Relaxed structures from a DFT study of a vacancy of O at the 180° domain wall on (10-10) in wurtzite ZnO

They can include metastable forms and reference structures, such as a clean host or a free molecule. Learned potentials proposed many of the starting structures, and made any amorphous part.

The defect with the wall at one place (O107Zn108), relaxed in r2SCAN+rVV10:
215
Lattice="10.3901 0 0 0 9.6779 0 0.0026 1.6118 25.273" pbc="T T T"
O 2.946 2.332 0.978
Zn 4.974 2.332 0.994
O 8.145 2.332 0.982
Zn 10.172 2.333 0.995
O 2.946 5.556 0.977
Zn 4.974 5.556 0.993
O 8.144 5.556 0.981
Zn 10.172 5.556 0.994
O 2.946 8.781 0.979
Zn 4.975 8.782 0.995
O 8.144 8.781 0.984
Zn 10.171 8.781 0.998
O 0.373 0.718 1.914
Zn 2.351 0.718 1.893
O 5.57 0.718 1.908
Zn 7.548 0.718 1.897
O 0.373 3.945 1.918
Zn 2.351 3.944 1.895
O 5.57 3.944 1.91
Zn 7.548 3.944 1.899
O 0.373 7.167 1.918
Zn 2.35 7.168 1.895
O 5.57 7.168 1.91
Zn 7.548 7.168 1.899
O 2.969 0.718 3.767
Zn 4.94 0.717 3.776
O 8.165 0.718 3.771
Zn 10.135 0.718 3.784
O 2.969 3.946 3.769
Zn 4.941 3.945 3.779
O 8.165 3.945 3.773
Zn 10.136 3.947 3.789
O 2.969 7.167 3.769
Zn 4.94 7.167 3.779
O 8.165 7.167 3.773
Zn 10.136 7.165 3.789
O 0.373 2.331 4.716
Zn 2.348 2.331 4.699
O 5.57 2.331 4.703
Zn 7.545 2.331 4.705
O 0.372 5.556 4.732
Zn 2.346 5.556 4.706
O 5.57 5.556 4.709
Zn 7.546 5.556 4.713
O 0.373 8.782 4.715
Zn 2.348 8.782 4.699
O 5.57 8.782 4.703
Zn 7.545 8.782 4.705
O 2.974 2.333 6.564
Zn 4.949 2.331 6.569
O 8.171 2.33 6.57
Zn 10.144 2.332 6.584
O 2.973 5.557 6.572
Zn 4.949 5.556 6.576
O 8.173 5.556 6.579
Zn 10.147 5.557 6.607
O 2.974 8.78 6.564
Zn 4.949 8.781 6.569
O 8.171 8.783 6.57
Zn 10.144 8.781 6.584
O 0.38 0.717 7.521
Zn 2.354 0.718 7.494
O 5.572 0.717 7.5
Zn 7.546 0.718 7.504
O 0.374 3.935 7.541
Zn 2.348 3.942 7.501
O 5.577 3.942 7.503
Zn 7.552 3.941 7.512
O 0.374 7.178 7.541
Zn 2.348 7.171 7.501
O 5.577 7.171 7.503
Zn 7.552 7.172 7.512
O 2.986 0.718 9.357
Zn 4.964 0.718 9.37
O 8.171 0.718 9.367
Zn 10.142 0.718 9.383
O 2.983 3.938 9.365
Zn 4.96 3.936 9.37
O 8.175 3.938 9.378
Zn 10.149 3.921 9.422
O 2.983 7.176 9.365
Zn 4.96 7.178 9.37
O 8.175 7.176 9.377
Zn 10.149 7.193 9.422
Zn 2.339 2.328 10.273
O 5.587 2.328 10.307
Zn 7.564 2.326 10.318
O 0.388 5.557 10.306
Zn 2.355 5.557 10.279
O 5.574 5.557 10.291
Zn 7.544 5.557 10.292
Zn 2.338 8.786 10.273
O 5.588 8.786 10.307
Zn 7.564 8.787 10.318
O 0.371 2.304 10.37
O 0.37 8.81 10.371
O 2.949 2.305 12.154
Zn 4.924 2.322 12.168
O 8.245 2.303 12.173
O 2.983 5.557 12.15
Zn 4.967 5.557 12.168
O 8.179 5.557 12.158
Zn 10.155 5.557 12.176
O 2.949 8.809 12.153
Zn 4.924 8.792 12.167
O 8.245 8.81 12.173
Zn 10.228 2.118 12.292
Zn 10.229 8.997 12.293
O 0.333 3.885 13.043
Zn 2.363 3.942 13.039
O 0.333 7.229 13.043
Zn 2.363 7.173 13.039
Zn 2.179 10.396 12.983
O 5.57 3.932 13.054
Zn 7.609 3.924 13.051
O 5.57 7.183 13.054
Zn 7.609 7.19 13.051
O 5.548 10.396 13.068
Zn 7.549 10.396 13.063
Zn 0.326 10.396 14.781
O 2.354 10.396 14.943
Zn 0.375 3.94 15.011
Zn 5.583 3.939 15.017
O 7.609 3.939 15.016
O 2.4 3.95 15
Zn 0.375 7.175 15.011
O 2.4 7.164 15
Zn 5.584 7.176 15.017
O 7.609 7.175 15.016
Zn 5.563 10.396 15.03
O 7.582 10.396 15.025
Zn 2.979 2.315 15.882
O 4.957 2.332 15.927
Zn 8.21 2.325 15.92
O 10.188 2.278 15.859
Zn 3.013 5.557 15.91
O 4.989 5.557 15.925
Zn 8.197 5.557 15.92
O 10.176 5.557 15.916
Zn 2.979 8.799 15.882
O 4.957 8.782 15.927
Zn 8.21 8.789 15.92
O 10.188 8.836 15.859
Zn 0.415 2.309 17.741
Zn 0.415 8.805 17.742
O 2.385 2.324 17.764
Zn 5.61 2.331 17.788
O 7.582 2.33 17.786
Zn 0.423 5.557 17.786
O 2.392 5.557 17.782
Zn 5.614 5.557 17.795
O 7.586 5.557 17.793
O 2.385 8.789 17.764
Zn 5.61 8.782 17.788
O 7.582 8.783 17.786
Zn 3.01 3.935 18.7
O 4.985 3.942 18.718
Zn 8.212 3.941 18.715
O 10.188 3.927 18.688
Zn 3.01 7.179 18.7
O 4.985 7.171 18.718
Zn 8.213 7.172 18.715
O 10.188 7.187 18.688
Zn 3.012 10.396 18.704
O 4.986 10.396 18.718
Zn 8.204 10.396 18.718
O 10.178 10.396 18.705
Zn 0.417 3.937 20.563
O 2.391 3.94 20.57
Zn 5.613 3.942 20.583
O 7.589 3.942 20.58
Zn 0.417 7.175 20.563
O 2.391 7.172 20.57
Zn 5.613 7.17 20.583
O 7.589 7.17 20.58
Zn 0.417 10.396 20.571
O 2.391 10.395 20.572
Zn 5.611 10.395 20.584
O 7.585 10.395 20.584
Zn 3.019 2.33 21.503
O 4.991 2.331 21.516
Zn 8.217 2.33 21.51
O 10.188 2.33 21.509
Zn 3.018 5.556 21.495
O 4.99 5.556 21.513
Zn 8.219 5.556 21.505
O 10.191 5.556 21.495
Zn 3.019 8.782 21.502
O 4.991 8.782 21.516
Zn 8.217 8.782 21.509
O 10.188 8.783 21.509
Zn 0.413 2.33 23.386
O 2.391 2.33 23.371
Zn 5.609 2.33 23.39
O 7.587 2.33 23.377
Zn 0.413 5.556 23.375
O 2.39 5.556 23.365
Zn 5.609 5.556 23.386
O 7.588 5.556 23.372
Zn 0.414 8.781 23.385
O 2.391 8.782 23.37
Zn 5.609 8.782 23.389
O 7.587 8.782 23.376
Zn 2.985 3.945 24.285
O 5.012 3.944 24.303
Zn 8.182 3.944 24.291
O 10.21 3.945 24.302
Zn 2.985 7.167 24.285
O 5.012 7.168 24.302
Zn 8.181 7.168 24.291
O 10.21 7.166 24.301
Zn 2.985 10.394 24.288
O 5.012 10.395 24.304
Zn 8.182 10.394 24.293
O 10.21 10.394 24.305

The defect with the wall at one place (O107Zn108), relaxed in r2SCAN+rVV10:
215
Lattice="10.3901 0 0 0 9.6779 0 0.0026 1.6118 25.273" pbc="T T T"
O 2.941 2.33 0.978
Zn 4.969 2.33 0.994
O 8.139 2.33 0.98
Zn 10.166 2.331 0.995
O 2.941 5.554 0.977
Zn 4.969 5.555 0.993
O 8.139 5.554 0.979
Zn 10.166 5.554 0.994
O 2.941 8.78 0.98
Zn 4.97 8.78 0.996
O 8.139 8.78 0.982
Zn 10.166 8.78 0.998
O 0.367 0.717 1.913
Zn 2.345 0.717 1.893
O 5.564 0.717 1.909
Zn 7.541 0.717 1.894
O 0.367 3.943 1.918
Zn 2.345 3.943 1.896
O 5.564 3.943 1.911
Zn 7.541 3.943 1.897
O 0.367 7.166 1.917
Zn 2.345 7.166 1.895
O 5.564 7.167 1.911
Zn 7.542 7.166 1.897
O 2.961 0.716 3.768
Zn 4.932 0.716 3.776
O 8.157 0.716 3.769
Zn 10.128 0.716 3.782
O 2.961 3.945 3.77
Zn 4.932 3.944 3.779
O 8.157 3.944 3.771
Zn 10.128 3.946 3.788
O 2.961 7.165 3.77
Zn 4.932 7.166 3.779
O 8.157 7.166 3.771
Zn 10.128 7.163 3.787
O 0.365 2.329 4.714
Zn 2.339 2.33 4.701
O 5.561 2.329 4.704
Zn 7.536 2.329 4.703
O 0.364 5.555 4.729
Zn 2.339 5.555 4.71
O 5.561 5.555 4.71
Zn 7.537 5.555 4.711
O 0.365 8.78 4.713
Zn 2.339 8.78 4.7
O 5.561 8.781 4.703
Zn 7.536 8.78 4.702
O 2.964 2.332 6.567
Zn 4.938 2.33 6.569
O 8.161 2.329 6.568
Zn 10.135 2.331 6.582
O 2.963 5.556 6.577
Zn 4.939 5.555 6.576
O 8.163 5.556 6.576
Zn 10.138 5.555 6.603
O 2.964 8.78 6.566
Zn 4.938 8.781 6.569
O 8.161 8.782 6.567
Zn 10.135 8.78 6.581
O 0.369 0.716 7.519
Zn 2.345 0.717 7.499
O 5.563 0.716 7.501
Zn 7.537 0.716 7.502
O 0.366 3.934 7.536
Zn 2.34 3.94 7.508
O 5.566 3.94 7.504
Zn 7.542 3.94 7.509
O 0.366 7.177 7.536
Zn 2.34 7.171 7.508
O 5.566 7.171 7.504
Zn 7.542 7.171 7.509
O 2.976 0.718 9.361
Zn 4.953 0.718 9.369
O 8.158 0.718 9.365
Zn 10.129 0.718 9.379
O 2.971 3.934 9.373
Zn 4.948 3.936 9.37
O 8.165 3.937 9.373
Zn 10.139 3.922 9.414
O 2.971 7.179 9.373
Zn 4.948 7.177 9.37
O 8.165 7.176 9.373
Zn 10.139 7.191 9.413
Zn 2.336 2.322 10.295
O 5.573 2.328 10.312
Zn 7.553 2.327 10.319
O 0.378 5.557 10.303
Zn 2.348 5.557 10.291
O 5.567 5.557 10.29
Zn 7.54 5.557 10.293
Zn 2.336 8.792 10.295
O 5.573 8.785 10.312
Zn 7.553 8.786 10.319
O 0.363 2.305 10.362
O 0.363 8.807 10.362
O 2.919 2.285 12.178
Zn 4.893 2.318 12.163
O 8.233 2.309 12.167
O 2.975 5.558 12.157
Zn 4.955 5.558 12.159
O 8.166 5.558 12.157
Zn 10.14 5.558 12.166
O 2.919 8.83 12.178
Zn 4.893 8.797 12.163
O 8.233 8.806 12.167
Zn 10.215 2.149 12.269
Zn 10.215 8.967 12.269
O 0.36 3.899 13.057
Zn 2.332 3.942 13.066
O 5.576 3.929 13.065
Zn 7.555 3.925 13.06
O 0.36 7.217 13.057
Zn 2.331 7.174 13.066
O 5.576 7.187 13.065
Zn 7.555 7.191 13.06
Zn 2.08 10.397 13.065
O 5.566 10.396 13.072
Zn 7.512 10.397 13.069
Zn 10.225 10.397 14.701
O 2.985 3.944 14.924
Zn 4.965 3.937 14.941
O 8.168 3.943 14.934
Zn 10.142 3.939 14.937
O 2.985 7.171 14.924
Zn 4.965 7.179 14.941
O 8.168 7.173 14.934
Zn 10.142 7.178 14.937
O 2.933 10.397 14.867
Zn 4.909 10.397 14.926
O 8.241 10.397 14.902
O 0.348 2.284 15.785
Zn 2.377 2.329 15.816
O 5.561 2.314 15.838
Zn 7.6 2.308 15.828
O 0.361 5.558 15.833
Zn 2.393 5.558 15.834
Zn 7.572 5.558 15.837
O 0.348 8.832 15.785
Zn 2.377 8.787 15.816
O 5.561 8.802 15.838
Zn 7.6 8.808 15.828
O 5.545 5.558 15.85
Zn 0.37 2.312 17.759
O 2.401 2.328 17.776
Zn 5.589 2.327 17.802
O 7.614 2.327 17.792
Zn 0.391 5.557 17.802
O 2.416 5.557 17.795
Zn 5.58 5.557 17.815
O 7.607 5.557 17.802
Zn 0.37 8.802 17.759
O 2.401 8.786 17.776
Zn 5.589 8.787 17.802
O 7.614 8.787 17.792
Zn 3.009 3.934 18.697
O 4.986 3.937 18.718
Zn 8.211 3.941 18.702
O 10.189 3.93 18.695
Zn 3.009 7.179 18.696
O 4.986 7.177 18.718
Zn 8.211 7.172 18.702
O 10.189 7.184 18.695
Zn 3.006 10.396 18.696
O 4.983 10.396 18.719
Zn 8.208 10.396 18.713
O 10.183 10.396 18.714
Zn 0.424 3.937 20.571
O 2.395 3.94 20.572
Zn 5.621 3.941 20.587
O 7.593 3.941 20.577
Zn 0.424 7.175 20.571
O 2.395 7.172 20.572
Zn 5.621 7.171 20.587
O 7.593 7.171 20.576
Zn 0.427 10.395 20.581
O 2.398 10.395 20.573
Zn 5.616 10.395 20.588
O 7.588 10.395 20.583
Zn 3.022 2.33 21.503
O 4.993 2.331 21.516
Zn 8.218 2.33 21.507
O 10.19 2.33 21.511
Zn 3.021 5.556 21.495
O 4.993 5.556 21.51
Zn 8.22 5.556 21.5
O 10.192 5.556 21.497
Zn 3.022 8.782 21.502
O 4.993 8.782 21.515
Zn 8.218 8.782 21.506
O 10.19 8.782 21.51
Zn 0.413 2.33 23.388
O 2.39 2.329 23.371
Zn 5.609 2.329 23.391
O 7.586 2.329 23.375
Zn 0.413 5.555 23.377
O 2.39 5.555 23.365
Zn 5.609 5.555 23.386
O 7.587 5.555 23.368
Zn 0.413 8.781 23.387
O 2.39 8.781 23.37
Zn 5.609 8.781 23.391
O 7.586 8.781 23.374
Zn 2.982 3.944 24.286
O 5.01 3.944 24.302
Zn 8.18 3.944 24.289
O 10.208 3.945 24.302
Zn 2.982 7.167 24.285
O 5.01 7.167 24.302
Zn 8.179 7.167 24.288
O 10.207 7.166 24.301
Zn 2.982 10.394 24.288
O 5.01 10.394 24.304
Zn 8.18 10.394 24.291
O 10.208 10.394 24.305
